Relaxed structures from a DFT study of the gas-phase reaction RuO4 + HOSiH2OSiH2OH → RuO3(OSiH2OSiH2OH)(OH); second reactant: a molecular model of a pair of neighbouring silanols, surface modeled: silica

They can include metastable forms and fragments. Learned potentials proposed many of the starting structures.

A free molecule (6 H, 7 O, 1 Ru and 2 Si atoms, singlet), relaxed in ωB97X-D3(BJ):
16
pbc="F F F"
Ru 1.431 1.11 0.261
O 0.375 1.677 1.755
H -0.475 1.929 1.357
O 2.07 2.489 -0.351
O 1.598 -0.057 -0.919
O 2.49 0.612 1.431
O -0.398 1.346 -0.462
Si -1.148 0.365 -1.545
H -0.371 0.229 -2.799
H -2.476 0.968 -1.797
O -1.377 -1.122 -0.889
Si -0.592 -2.045 0.201
H 0.415 -2.892 -0.464
H -1.597 -2.836 0.948
O 0.254 -1.088 1.262
H -0.199 -0.684 2.011

A free molecule (6 H, 7 O, 1 Ru and 2 Si atoms, singlet), relaxed in ωB97X-V:
16
pbc="F F F"
Ru 1.456 1.168 0.259
O 0.351 1.655 1.739
H -0.502 1.882 1.328
O 2.07 2.571 -0.325
O 1.672 0.01 -0.917
O 2.502 0.684 1.446
O -0.364 1.36 -0.5
Si -1.144 0.366 -1.555
H -0.382 0.197 -2.815
H -2.469 0.981 -1.798
O -1.376 -1.106 -0.867
Si -0.628 -2.073 0.217
H 0.319 -2.974 -0.47
H -1.665 -2.807 0.978
O 0.288 -1.158 1.254
H -0.126 -0.755 2.027
